Relaxed surfaces of BiTeSe (C2/m)

Miller indices refer to the conventional cell with roughly a = 16.5 Å, b = 4.4 Å, c = 6.0 Å, beta = 104.2°. A slab's termination, or an adsorbate's site, needn't be the most stable one. Unless it was free, the lattice is the bulk crystal's, which may come from another functional.

A (20-1) slab (6 Bi, 6 Se and 6 Te atoms), relaxed in r2SCAN+rVV10:
18
Lattice="4.3334 0 0 2.1667 8.4934 0 0 0 28.4501" pbc="T T F"
Se 4.331 6.784 7.142
Te 2.164 3.36 7.68
Bi 2.165 8.387 8.381
Bi 4.33 5.056 9.193
Te 2.165 1.644 9.874
Se 2.163 6.687 10.436
Se 4.335 4.326 12.587
Te 2.166 0.853 13.111
Bi 2.168 5.932 13.828
Bi 4.332 2.562 14.622
Te 4.334 7.64 15.339
Se 2.166 4.168 15.863
Se 4.337 1.806 18.014
Te 4.335 6.85 18.576
Bi 2.17 3.437 19.257
Bi 4.335 0.106 20.069
Te 4.336 5.134 20.77
Se 2.169 1.709 21.309
